Relaxed structures from a DFT study of the coincidence interface of Al-terminated θ-CuAl2(001) with N-terminated WC-type TaN(0001)

They can include metastable forms and reference structures, such as a clean host or a free molecule. Learned potentials proposed many of the starting structures, and made any amorphous part.

A periodic cell (Al70Cu35N60Ta45), relaxed in r2SCAN with the first 48 atoms held:
210
Lattice="6.0007 6.0007 0 -12.0015 6.0007 0 1.5466 -1.2578 23.6513" pbc="T T T"
Al -8.075 5.602 0.441
Al -1.451 0.997 0.473
Al -2.294 3.873 0.487
Al 1.598 7.715 0.483
Al -3.997 9.331 0.515
Al -6.825 10.152 0.462
Al 1.627 1.814 0.561
Al 0.845 4.564 0.599
Cu -5.981 7.374 0.611
Al -0.715 9.26 0.894
Cu -3.843 5.904 1.234
Al -1.352 6.653 1.285
Al -6.105 5.568 2.237
Al -7.892 7.924 2.163
Cu -2.652 1.959 2.323
Cu -5.018 10.538 2.429
Cu 1.978 3.51 2.488
Cu -4.352 3.866 2.459
Ta -8.828 6.54 21.648
Ta 0.406 1.334 21.708
Ta -2.414 2.139 21.735
Ta 2.379 3.336 21.67
Ta -8.042 3.743 21.733
Ta -0.398 4.147 21.747
Ta 4.409 5.306 21.736
Ta -6.038 5.78 21.713
Ta 1.585 6.112 21.748
Ta -4.007 7.711 21.697
Ta -4.772 10.523 21.712
Ta -5.202 2.934 21.753
Ta -3.206 4.921 21.804
Ta -1.187 6.921 21.784
Ta -6.847 8.548 21.754
N -5.625 7.399 23.035
N 1.612 0.13 23.076
N -3.982 1.686 23.113
N 3.502 2.132 23.057
N 0.813 2.938 23.099
N -1.954 3.702 23.092
N 5.672 4.163 23.14
N -4.922 4.561 23.06
N 2.797 4.888 23.139
N -7.68 5.395 23.078
N 0.007 5.747 23.089
N -2.795 6.582 23.094
N -3.623 9.255 23.118
N -1.195 0.928 23.152
N -0.79 8.56 23.308
Cu -0.266 2.602 2.36
Cu 0.579 7.703 2.726
Cu 4.333 4.384 2.805
Cu -1.973 4.687 2.783
Cu -8.521 5.159 2.816
Cu -5.389 7.984 2.852
Al -10.355 6.825 3.128
Al 2.294 5.927 3.473
Al -3.914 6.037 3.825
Al -3.274 8.939 3.775
Al -1.062 0.688 3.854
Al 0.154 4.308 4.23
Al -1.297 6.949 4.163
Al -3.096 2.742 4.443
Al -5.939 3.795 4.357
Al -7.168 6.729 4.415
Al 3.109 2.741 4.52
Al -5.977 9.887 4.531
Cu 0.796 1.94 5.125
Cu -8.097 4.608 5.239
Cu -2.127 4.854 5.248
Cu 3.898 4.874 5.293
Cu 0.846 7.589 5.271
Cu -5.083 7.706 5.302
Al -9.248 6.706 6.341
Al -1.18 2.755 6.487
Al 5.908 5.793 6.499
Al -3.096 6.814 6.526
Al 2.896 6.794 6.545
Al -4.153 9.803 6.509
Al -4.228 3.787 6.6
Al 1.764 3.885 6.64
Al -6.076 5.66 6.612
Al -7.245 8.649 6.643
Al -1.173 8.67 6.6
Al -0.116 5.726 6.68
Cu -8.194 4.794 7.643
Cu 0.822 1.768 7.666
Cu -2.165 4.78 7.656
Cu 3.874 4.778 7.747
Cu -5.133 7.792 7.684
Cu 0.854 7.731 7.805
Al -1.208 0.848 8.819
Al 2.881 2.647 8.797
Al -3.071 2.793 8.804
Al -4.214 5.711 8.819
Al -10.212 5.834 8.808
Al -0.147 3.687 8.927
Al -6.2 3.822 8.894
Al -7.172 6.819 8.888
Al -1.24 6.787 8.94
Al -3.141 8.782 8.882
Al -6.219 9.806 8.91
Al 1.924 5.622 8.979
Cu -2.119 4.722 10.122
Cu -8.265 4.807 10.088
Cu -5.127 7.842 10.123
Al 0.98 7.781 10.347
Cu -4.357 4.058 10.841
Al 0.319 1.45 11.099
Cu -2.261 1.986 11.055
Al 4.276 5.362 11.095
Al -8.896 6.894 11.132
Al -4.963 10.633 11.073
Al 2.247 3.478 11.212
Al -6.157 5.767 11.209
Al -3.355 6.508 11.221
Cu -6.762 3.212 11.33
Cu -7.066 8.804 11.288
Cu -0.257 3.967 11.441
Cu -0.887 6.579 11.441
Cu -3.254 8.971 11.418
Cu 1.796 5.9 11.473
Al -0.05 -0.22 13.348
Al -9.21 4.909 13.305
Al -7.22 6.962 13.339
Al -2.262 8.012 13.341
Al -5.192 8.942 13.295
Al 1.957 1.742 13.388
Al -0.897 2.589 13.374
Al 3.987 3.74 13.372
Al 1.174 4.536 13.434
Al -1.575 5.244 13.381
Al 3.138 6.604 13.386
Al 0.481 7.296 13.371
Al -6.339 4.143 13.458
Al -4.424 6.058 13.48
N 1.586 0.123 14.435
N -1.221 0.943 14.44
N 5.603 4.139 14.43
N -7.634 5.325 14.417
N -5.6 7.36 14.407
N 3.592 2.127 14.45
N 0.798 2.917 14.482
N -1.951 3.749 14.523
N -4.864 4.581 14.542
N 2.811 4.912 14.478
N 0.006 5.719 14.516
N -2.785 6.516 14.477
N 1.975 7.67 14.519
N -0.781 8.508 14.472
N -3.604 9.329 14.461
Ta 0.383 1.333 15.925
Ta -2.428 2.15 15.898
Ta -5.19 2.93 15.906
Ta 2.399 3.325 15.936
Ta -8.014 3.726 15.918
Ta -3.208 4.914 15.909
Ta 4.391 5.337 15.925
Ta -6.022 5.744 15.931
Ta -8.815 6.527 15.909
Ta -4.002 7.738 15.918
Ta -6.804 8.539 15.91
Ta -4.81 10.534 15.909
Ta -0.401 4.127 15.955
Ta 1.598 6.122 15.954
Ta -1.199 6.923 15.951
N 1.586 0.129 17.348
N 3.595 2.132 17.348
N -1.218 0.938 17.36
N -4.012 1.737 17.368
N 0.79 2.927 17.369
N -2.016 3.735 17.37
N 5.593 4.135 17.352
N -4.813 4.536 17.361
N 2.799 4.933 17.371
N -7.618 5.328 17.354
N -0.013 5.738 17.393
N -2.81 6.528 17.371
N -5.608 7.343 17.356
N -0.805 8.535 17.369
N -3.609 9.333 17.353
Ta 0.387 1.329 18.813
Ta -2.41 2.133 18.828
Ta -5.209 2.933 18.835
Ta 2.393 3.332 18.811
Ta -8.003 3.725 18.821
Ta -0.412 4.133 18.839
Ta -3.21 4.93 18.842
Ta 4.396 5.333 18.823
Ta -6.008 5.732 18.819
Ta 1.593 6.135 18.84
Ta -8.809 6.528 18.796
Ta -1.206 6.932 18.848
Ta -4.004 7.725 18.818
Ta -6.806 8.533 18.815
Ta -4.808 10.527 18.811
N 1.58 0.133 20.225
N -1.212 0.931 20.248
N 3.589 2.139 20.222
N 0.785 2.929 20.236
N 2.8 4.938 20.249
N -7.615 5.333 20.235
N -5.625 7.347 20.236
N -3.606 9.33 20.24
N -4.013 1.74 20.27
N -2.018 3.737 20.276
N 5.593 4.133 20.251
N -4.813 4.537 20.275
N -0.011 5.74 20.274
N -2.801 6.518 20.276
N -0.808 8.539 20.272

A periodic cell (Al70Cu35N60Ta45), relaxed in r2SCAN with the first 48 atoms held:
210
Lattice="6.0007 6.0007 0 -12.0015 6.0007 0 1.5466 -1.2578 23.6513" pbc="T T T"
Al -8.075 5.602 0.441
Al -1.451 0.997 0.473
Al -2.294 3.873 0.487
Al 1.598 7.715 0.483
Al -3.997 9.331 0.515
Al -6.825 10.152 0.462
Al 1.627 1.814 0.561
Al 0.845 4.564 0.599
Cu -5.981 7.374 0.611
Al -0.715 9.26 0.894
Cu -3.843 5.904 1.234
Al -1.352 6.653 1.285
Al -6.105 5.568 2.237
Al -7.892 7.924 2.163
Cu -2.652 1.959 2.323
Cu -5.018 10.538 2.429
Cu 1.978 3.51 2.488
Cu -4.352 3.866 2.459
Ta -8.828 6.54 21.648
Ta 0.406 1.334 21.708
Ta -2.414 2.139 21.735
Ta 2.379 3.336 21.67
Ta -8.042 3.743 21.733
Ta -0.398 4.147 21.747
Ta 4.409 5.306 21.736
Ta -6.038 5.78 21.713
Ta 1.585 6.112 21.748
Ta -4.007 7.711 21.697
Ta -4.772 10.523 21.712
Ta -5.202 2.934 21.753
Ta -3.206 4.921 21.804
Ta -1.187 6.921 21.784
Ta -6.847 8.548 21.754
N -5.625 7.399 23.035
N 1.612 0.13 23.076
N -3.982 1.686 23.113
N 3.502 2.132 23.057
N 0.813 2.938 23.099
N -1.954 3.702 23.092
N 5.672 4.163 23.14
N -4.922 4.561 23.06
N 2.797 4.888 23.139
N -7.68 5.395 23.078
N 0.007 5.747 23.089
N -2.795 6.582 23.094
N -3.623 9.255 23.118
N -1.195 0.928 23.152
N -0.79 8.56 23.308
Cu -0.267 2.61 2.354
Cu 0.596 7.697 2.723
Cu 4.331 4.396 2.791
Cu -1.962 4.69 2.781
Cu -8.52 5.194 2.806
Cu -5.361 7.987 2.825
Al -10.352 6.836 3.123
Al 2.313 5.936 3.489
Al -3.247 8.957 3.734
Al -1.042 0.688 3.834
Al -3.892 6.035 3.812
Al 0.177 4.326 4.217
Al -1.274 6.974 4.164
Al -3.048 2.76 4.44
Al -5.883 3.804 4.364
Al -7.137 6.765 4.404
Al 3.126 2.763 4.506
Al -5.979 9.877 4.51
Cu 0.813 1.963 5.113
Cu -8.048 4.623 5.193
Cu -2.079 4.872 5.246
Cu 3.925 4.888 5.284
Cu 0.888 7.599 5.26
Cu -5.032 7.726 5.261
Al -9.232 6.72 6.297
Al -4.104 9.845 6.446
Al -1.145 2.782 6.5
Al 5.946 5.821 6.469
Al -3.043 6.841 6.497
Al 2.938 6.814 6.529
Al -4.167 3.807 6.591
Al 1.81 3.909 6.629
Al -6.003 5.681 6.563
Al -7.229 8.659 6.623
Al -1.123 8.688 6.582
Al -0.061 5.744 6.678
Cu -8.129 4.828 7.579
Cu -5.083 7.817 7.625
Cu 0.86 1.796 7.655
Cu -2.111 4.817 7.655
Cu 3.923 4.804 7.741
Cu 0.906 7.755 7.798
Al -6.034 9.93 8.731
Al -1.183 0.889 8.801
Al 2.909 2.681 8.79
Al -3.034 2.845 8.808
Al -4.146 5.758 8.799
Al -10.122 5.883 8.798
Al -7.144 6.845 8.822
Al -3.065 8.829 8.802
Al -0.093 3.713 8.946
Al -6.102 3.857 8.851
Al -1.177 6.823 8.935
Al 1.974 5.66 8.975
Cu -8.129 4.84 9.991
Cu -5.07 7.902 10.002
Cu -2.084 4.791 10.118
Al 1.041 7.831 10.364
Cu -4.308 4.136 10.853
Al -7.164 8.76 11.025
Al 0.291 1.443 11.113
Cu -2.256 2.053 11.061
Al 4.238 5.444 11.107
Al -4.921 10.595 11.06
Al 2.193 3.485 11.205
Al -6.127 5.846 11.21
Al -3.343 6.571 11.245
Al -8.988 6.748 11.174
Cu -6.651 3.294 11.31
Cu -3.052 9.045 11.336
Cu -0.873 6.637 11.438
Cu -0.284 3.972 11.461
Cu 1.761 5.907 11.479
Cu -5.139 8.238 12.38
Al 1.956 1.728 13.397
Al -0.907 2.59 13.393
Al 4.025 3.756 13.417
Al 1.161 4.542 13.448
Al -9.289 4.8 13.372
Al -1.59 5.263 13.385
Al 5.938 5.708 13.387
Al 3.124 6.6 13.406
Al -7.191 6.952 13.417
Al 0.45 7.312 13.398
Al -2.388 8.096 13.43
Al -6.361 4.142 13.486
Al -4.442 6.082 13.538
N 1.574 0.111 14.428
N -1.231 0.95 14.437
N 3.587 2.123 14.431
N -7.654 5.315 14.42
N 0.793 2.911 14.474
N -1.958 3.754 14.528
N 5.524 4.198 14.526
N 2.789 4.915 14.484
N -0.006 5.719 14.518
N -2.788 6.506 14.481
N -5.621 7.308 14.515
N 1.965 7.671 14.522
N -0.788 8.502 14.47
N -4.865 4.568 14.551
N -3.532 9.312 14.551
Ta 0.376 1.328 15.926
Ta -2.435 2.151 15.904
Ta -5.192 2.926 15.915
Ta 2.391 3.32 15.937
Ta -3.212 4.911 15.92
Ta 4.374 5.344 15.94
Ta -8.825 6.521 15.912
Ta -4.019 7.742 15.919
Ta -6.799 8.542 15.896
Ta -4.822 10.51 15.889
Ta -8.003 3.723 15.95
Ta -0.408 4.125 15.96
Ta -6.027 5.734 15.951
Ta 1.588 6.122 15.96
Ta -1.206 6.92 15.958
N 1.578 0.123 17.349
N -1.221 0.942 17.371
N -4.015 1.734 17.377
N 3.59 2.131 17.352
N 0.785 2.925 17.373
N -2.018 3.733 17.378
N 5.586 4.134 17.355
N -4.813 4.531 17.376
N 2.786 4.929 17.382
N -7.626 5.333 17.375
N -0.018 5.734 17.401
N -2.813 6.525 17.384
N -5.615 7.34 17.367
N -0.804 8.527 17.386
N -3.613 9.331 17.364
Ta 0.384 1.326 18.813
Ta -2.412 2.131 18.832
Ta -5.211 2.93 18.841
Ta 2.39 3.329 18.812
Ta -8.006 3.723 18.83
Ta -0.414 4.13 18.843
Ta -3.211 4.928 18.847
Ta 4.392 5.332 18.827
Ta -6.011 5.73 18.827
Ta 1.59 6.132 18.844
Ta -8.815 6.527 18.796
Ta -4.007 7.723 18.82
Ta -6.811 8.532 18.813
Ta -4.812 10.526 18.808
Ta -1.209 6.928 18.853
N 1.577 0.131 20.228
N 3.587 2.139 20.224
N 0.784 2.928 20.24
N -7.618 5.333 20.241
N -5.627 7.348 20.24
N -3.609 9.329 20.245
N -1.213 0.93 20.253
N -4.015 1.739 20.274
N -2.019 3.736 20.281
N 5.591 4.132 20.254
N -4.814 4.536 20.281
N 2.798 4.937 20.253
N -0.013 5.739 20.278
N -2.803 6.517 20.281
N -0.809 8.537 20.279

A periodic cell (Al70Cu35N60Ta45), relaxed in r2SCAN with the first 48 atoms held:
210
Lattice="6.0007 6.0007 0 -12.0015 6.0007 0 1.5466 -1.2578 23.6513" pbc="T T T"
Al -8.075 5.602 0.441
Al -1.451 0.997 0.473
Al -2.294 3.873 0.487
Al 1.598 7.715 0.483
Al -3.997 9.331 0.515
Al -6.825 10.152 0.462
Al 1.627 1.814 0.561
Al 0.845 4.564 0.599
Cu -5.981 7.374 0.611
Al -0.715 9.26 0.894
Cu -3.843 5.904 1.234
Al -1.352 6.653 1.285
Al -6.105 5.568 2.237
Al -7.892 7.924 2.163
Cu -2.652 1.959 2.323
Cu -5.018 10.538 2.429
Cu 1.978 3.51 2.488
Cu -4.352 3.866 2.459
Ta -8.828 6.54 21.648
Ta 0.406 1.334 21.708
Ta -2.414 2.139 21.735
Ta 2.379 3.336 21.67
Ta -8.042 3.743 21.733
Ta -0.398 4.147 21.747
Ta 4.409 5.306 21.736
Ta -6.038 5.78 21.713
Ta 1.585 6.112 21.748
Ta -4.007 7.711 21.697
Ta -4.772 10.523 21.712
Ta -5.202 2.934 21.753
Ta -3.206 4.921 21.804
Ta -1.187 6.921 21.784
Ta -6.847 8.548 21.754
N -5.625 7.399 23.035
N 1.612 0.13 23.076
N -3.982 1.686 23.113
N 3.502 2.132 23.057
N 0.813 2.938 23.099
N -1.954 3.702 23.092
N 5.672 4.163 23.14
N -4.922 4.561 23.06
N 2.797 4.888 23.139
N -7.68 5.395 23.078
N 0.007 5.747 23.089
N -2.795 6.582 23.094
N -3.623 9.255 23.118
N -1.195 0.928 23.152
N -0.79 8.56 23.308
Cu -0.267 2.599 2.359
Cu 0.572 7.704 2.719
Cu 4.327 4.394 2.81
Cu -1.975 4.691 2.781
Cu -8.522 5.164 2.819
Cu -5.4 7.993 2.855
Al -10.362 6.826 3.148
Al 2.285 5.924 3.49
Al -3.924 6.046 3.821
Al -3.286 8.946 3.783
Al -1.075 0.701 3.88
Al 0.155 4.29 4.243
Al -1.304 6.945 4.151
Al -5.997 3.788 4.322
Al -3.108 2.744 4.44
Al -7.185 6.749 4.415
Al 3.089 2.758 4.533
Al -5.989 9.903 4.54
Cu 0.789 1.932 5.159
Cu -8.126 4.636 5.243
Cu -2.14 4.862 5.238
Cu 3.895 4.878 5.321
Cu 0.823 7.606 5.261
Cu -5.102 7.717 5.299
Al -9.262 6.738 6.376
Al -1.185 2.761 6.478
Al 5.896 5.808 6.538
Al -3.117 6.828 6.511
Al 2.871 6.789 6.526
Al -4.171 9.817 6.514
Al -4.277 3.831 6.552
Al -6.121 5.693 6.617
Al -1.205 8.69 6.586
Al 1.775 3.872 6.688
Al -0.119 5.722 6.666
Al -7.286 8.683 6.668
Cu -8.22 4.816 7.649
Cu -2.19 4.791 7.638
Cu 0.807 1.787 7.718
Cu -5.162 7.806 7.677
Cu 3.868 4.809 7.8
Cu 0.817 7.748 7.776
Al -3.118 2.787 8.694
Al -4.24 5.721 8.803
Al -10.218 5.854 8.837
Al -1.214 0.865 8.887
Al -0.165 3.727 8.925
Al -6.232 3.841 8.877
Al -1.284 6.792 8.921
Al -7.228 6.873 8.891
Al -3.163 8.808 8.88
Al -6.204 9.808 8.917
Al 2.798 2.785 9.015
Al 1.881 5.636 8.974
Cu -2.144 4.716 10.106
Cu -8.282 4.829 10.098
Cu -5.118 7.827 10.102
Al 0.901 7.757 10.309
Cu -4.397 4.031 10.775
Al 0.474 1.527 11.032
Al 4.162 5.182 11.001
Al -2.344 2.226 11.124
Al -4.981 10.649 11.084
Al -6.16 5.78 11.205
Al -3.383 6.495 11.22
Al -8.861 6.928 11.156
Cu -6.785 3.231 11.323
Cu -7.027 8.747 11.292
Cu 2.348 3.328 11.409
Cu -0.245 3.973 11.434
Cu -0.931 6.587 11.439
Cu -3.266 8.97 11.412
Cu 1.762 5.871 11.45
Al -0.053 -0.221 13.315
Al -9.21 4.918 13.293
Al -2.264 8.011 13.336
Al -5.193 8.945 13.292
Al 1.974 1.746 13.396
Al -0.861 2.587 13.412
Al 3.976 3.725 13.357
Al 1.21 4.503 13.395
Al -1.555 5.24 13.387
Al 3.138 6.582 13.389
Al -7.212 6.953 13.357
Al 0.483 7.273 13.367
Al -6.335 4.137 13.458
Al -4.42 6.058 13.489
N 1.587 0.122 14.429
N -1.215 0.935 14.432
N 5.6 4.138 14.42
N -7.629 5.32 14.42
N -5.595 7.358 14.411
N 3.602 2.12 14.459
N 0.804 2.912 14.488
N -1.946 3.747 14.526
N -4.859 4.576 14.54
N 2.816 4.909 14.479
N 0.016 5.708 14.511
N -2.78 6.512 14.476
N 1.978 7.664 14.516
N -0.777 8.503 14.466
N -3.6 9.327 14.455
Ta 0.386 1.326 15.925
Ta -2.425 2.146 15.896
Ta -5.186 2.925 15.903
Ta 2.404 3.322 15.936
Ta -8.011 3.723 15.916
Ta -3.203 4.91 15.909
Ta 4.396 5.333 15.921
Ta -6.018 5.739 15.932
Ta 1.601 6.117 15.95
Ta -8.812 6.523 15.91
Ta -1.196 6.921 15.948
Ta -3.999 7.736 15.917
Ta -6.8 8.537 15.911
Ta -4.808 10.532 15.903
Ta -0.395 4.125 15.955
N 1.589 0.126 17.347
N 3.598 2.129 17.349
N -1.215 0.935 17.359
N -4.009 1.733 17.366
N 0.793 2.924 17.369
N -2.013 3.733 17.369
N 5.595 4.133 17.351
N -4.81 4.533 17.36
N 2.802 4.93 17.369
N -7.615 5.325 17.354
N -0.01 5.736 17.392
N -2.807 6.526 17.37
N -5.605 7.34 17.356
N -0.803 8.532 17.368
N -3.607 9.331 17.352
Ta 0.388 1.327 18.812
Ta -2.409 2.131 18.827
Ta -5.207 2.931 18.834
Ta 2.395 3.33 18.811
Ta -8.001 3.723 18.82
Ta -0.41 4.131 18.839
Ta -3.208 4.928 18.842
Ta 4.398 5.332 18.822
Ta -6.005 5.73 18.819
Ta 1.595 6.133 18.839
Ta -8.808 6.526 18.796
Ta -1.204 6.93 18.847
Ta -4.002 7.723 18.817
Ta -6.804 8.532 18.815
Ta -4.806 10.526 18.81
N 1.581 0.132 20.224
N -1.211 0.93 20.248
N 3.59 2.139 20.222
N 0.786 2.928 20.236
N 2.801 4.937 20.248
N -7.614 5.332 20.235
N -5.624 7.346 20.235
N -3.605 9.329 20.239
N -4.012 1.739 20.269
N -2.017 3.736 20.276
N 5.594 4.132 20.251
N -4.812 4.536 20.275
N -0.01 5.739 20.274
N -2.8 6.517 20.276
N -0.807 8.538 20.272

A periodic cell (Al70Cu35N60Ta45), relaxed in r2SCAN with the first 48 atoms held:
210
Lattice="6.0007 6.0007 0 -12.0015 6.0007 0 1.5466 -1.2578 23.6513" pbc="T T T"
Al -8.075 5.602 0.441
Al -1.451 0.997 0.473
Al -2.294 3.873 0.487
Al 1.598 7.715 0.483
Al -3.997 9.331 0.515
Al -6.825 10.152 0.462
Al 1.627 1.814 0.561
Al 0.845 4.564 0.599
Cu -5.981 7.374 0.611
Al -0.715 9.26 0.894
Cu -3.843 5.904 1.234
Al -1.352 6.653 1.285
Al -6.105 5.568 2.237
Al -7.892 7.924 2.163
Cu -2.652 1.959 2.323
Cu -5.018 10.538 2.429
Cu 1.978 3.51 2.488
Cu -4.352 3.866 2.459
Ta -8.828 6.54 21.648
Ta 0.406 1.334 21.708
Ta -2.414 2.139 21.735
Ta 2.379 3.336 21.67
Ta -8.042 3.743 21.733
Ta -0.398 4.147 21.747
Ta 4.409 5.306 21.736
Ta -6.038 5.78 21.713
Ta 1.585 6.112 21.748
Ta -4.007 7.711 21.697
Ta -4.772 10.523 21.712
Ta -5.202 2.934 21.753
Ta -3.206 4.921 21.804
Ta -1.187 6.921 21.784
Ta -6.847 8.548 21.754
N -5.625 7.399 23.035
N 1.612 0.13 23.076
N -3.982 1.686 23.113
N 3.502 2.132 23.057
N 0.813 2.938 23.099
N -1.954 3.702 23.092
N 5.672 4.163 23.14
N -4.922 4.561 23.06
N 2.797 4.888 23.139
N -7.68 5.395 23.078
N 0.007 5.747 23.089
N -2.795 6.582 23.094
N -3.623 9.255 23.118
N -1.195 0.928 23.152
N -0.79 8.56 23.308
Cu -0.27 2.615 2.367
Cu 0.566 7.704 2.722
Cu 4.328 4.395 2.806
Cu -1.976 4.689 2.802
Cu -8.521 5.171 2.816
Cu -5.379 7.985 2.849
Al -10.359 6.83 3.135
Al 2.289 5.929 3.473
Al -3.919 6.022 3.844
Al -3.265 8.944 3.772
Al -1.063 0.698 3.857
Al -1.306 6.937 4.171
Al 0.153 4.314 4.254
Al -3.093 2.761 4.445
Al -5.936 3.789 4.357
Al -7.161 6.748 4.413
Al 3.107 2.753 4.521
Al -5.981 9.888 4.531
Cu 0.798 1.952 5.135
Cu -8.087 4.625 5.232
Cu -2.121 4.852 5.305
Cu 3.906 4.882 5.301
Cu 0.843 7.57 5.257
Cu -5.073 7.716 5.296
Al -9.241 6.718 6.339
Al -1.168 2.767 6.511
Al 5.923 5.816 6.493
Al -3.096 6.812 6.544
Al 2.901 6.801 6.52
Al -4.147 9.826 6.49
Al -4.219 3.825 6.604
Al -6.082 5.682 6.606
Al -1.186 8.683 6.579
Al 1.809 3.891 6.663
Al -0.116 5.718 6.714
Al -7.279 8.676 6.659
Cu -8.194 4.815 7.635
Cu 0.862 1.785 7.67
Cu -5.153 7.827 7.663
Cu -2.155 4.781 7.781
Cu 3.893 4.813 7.76
Cu 0.836 7.754 7.78
Al -3.082 2.669 8.729
Al -4.27 5.755 8.814
Al -10.202 5.863 8.824
Al -1.135 0.832 8.86
Al -0.001 3.716 8.9
Al -6.21 3.834 8.881
Al -7.22 6.874 8.869
Al -1.273 6.884 8.925
Al -3.169 8.838 8.884
Al -6.197 9.84 8.897
Al 2.848 2.804 8.997
Al 1.955 5.698 8.973
Cu -8.262 4.85 10.074
Cu -5.141 7.874 10.086
Al -2.084 4.584 10.325
Al 0.955 7.786 10.376
Cu -4.41 4.097 10.793
Cu -2.297 1.862 11.022
Al 4.164 5.209 11.022
Al 0.383 1.51 11.087
Al -5.021 10.687 11.082
Al -6.191 5.823 11.204
Al -3.438 6.609 11.234
Al -8.9 6.926 11.15
Cu -6.793 3.243 11.317
Cu -7.062 8.751 11.283
Cu 2.359 3.322 11.403
Cu -0.11 3.972 11.416
Cu -0.947 6.595 11.428
Cu -3.283 9.054 11.431
Cu 1.767 5.86 11.453
Al -0.06 -0.216 13.335
Al -9.217 4.927 13.303
Al -2.279 8.031 13.343
Al -5.201 8.945 13.291
Al 1.962 1.744 13.396
Al -0.886 2.588 13.357
Al 3.98 3.727 13.36
Al 1.218 4.506 13.413
Al -1.553 5.253 13.393
Al 3.131 6.596 13.37
Al -7.225 6.959 13.361
Al 0.479 7.278 13.363
Al -6.342 4.142 13.454
Al -4.428 6.062 13.492
N 1.583 0.122 14.437
N -1.223 0.94 14.427
N 5.599 4.137 14.426
N -7.633 5.322 14.424
N -5.601 7.359 14.416
N 3.596 2.121 14.46
N 0.799 2.912 14.485
N -1.946 3.745 14.505
N -4.864 4.578 14.536
N 2.817 4.912 14.478
N 0.014 5.711 14.505
N -2.782 6.514 14.47
N 1.974 7.666 14.51
N -0.78 8.505 14.461
N -3.604 9.327 14.46
Ta 0.382 1.329 15.923
Ta -2.428 2.147 15.888
Ta -5.189 2.927 15.9
Ta 2.4 3.322 15.936
Ta -8.013 3.724 15.917
Ta -0.399 4.123 15.948
Ta -3.206 4.911 15.904
Ta 4.392 5.335 15.921
Ta -6.021 5.74 15.933
Ta 1.599 6.119 15.948
Ta -8.816 6.524 15.913
Ta -1.198 6.921 15.947
Ta -4.002 7.736 15.919
Ta -6.803 8.537 15.914
Ta -4.811 10.531 15.907
N 1.585 0.127 17.348
N -1.218 0.936 17.357
N -4.011 1.734 17.363
N 3.595 2.13 17.35
N 0.79 2.925 17.367
N -2.015 3.733 17.364
N 5.593 4.134 17.352
N -4.812 4.533 17.358
N 2.799 4.931 17.369
N -7.617 5.326 17.356
N -0.012 5.735 17.388
N -2.809 6.526 17.368
N -5.607 7.341 17.358
N -0.804 8.533 17.366
N -3.609 9.331 17.353
Ta 0.386 1.328 18.812
Ta -2.41 2.132 18.824
Ta -5.208 2.931 18.833
Ta 2.393 3.331 18.811
Ta -8.003 3.723 18.821
Ta -0.412 4.131 18.837
Ta -3.209 4.928 18.84
Ta 4.396 5.332 18.822
Ta -6.007 5.73 18.819
Ta 1.593 6.134 18.837
Ta -8.809 6.526 18.797
Ta -1.205 6.93 18.845
Ta -4.003 7.723 18.818
Ta -6.806 8.532 18.816
Ta -4.808 10.526 18.811
N 1.58 0.132 20.225
N -1.212 0.93 20.247
N 3.588 2.139 20.222
N 0.785 2.929 20.236
N 2.8 4.938 20.248
N -7.615 5.332 20.235
N -5.624 7.346 20.235
N -3.606 9.329 20.24
N -4.013 1.739 20.269
N -2.018 3.736 20.275
N 5.593 4.133 20.251
N -4.813 4.536 20.274
N -0.011 5.739 20.273
N -2.8 6.517 20.275
N -0.807 8.538 20.271
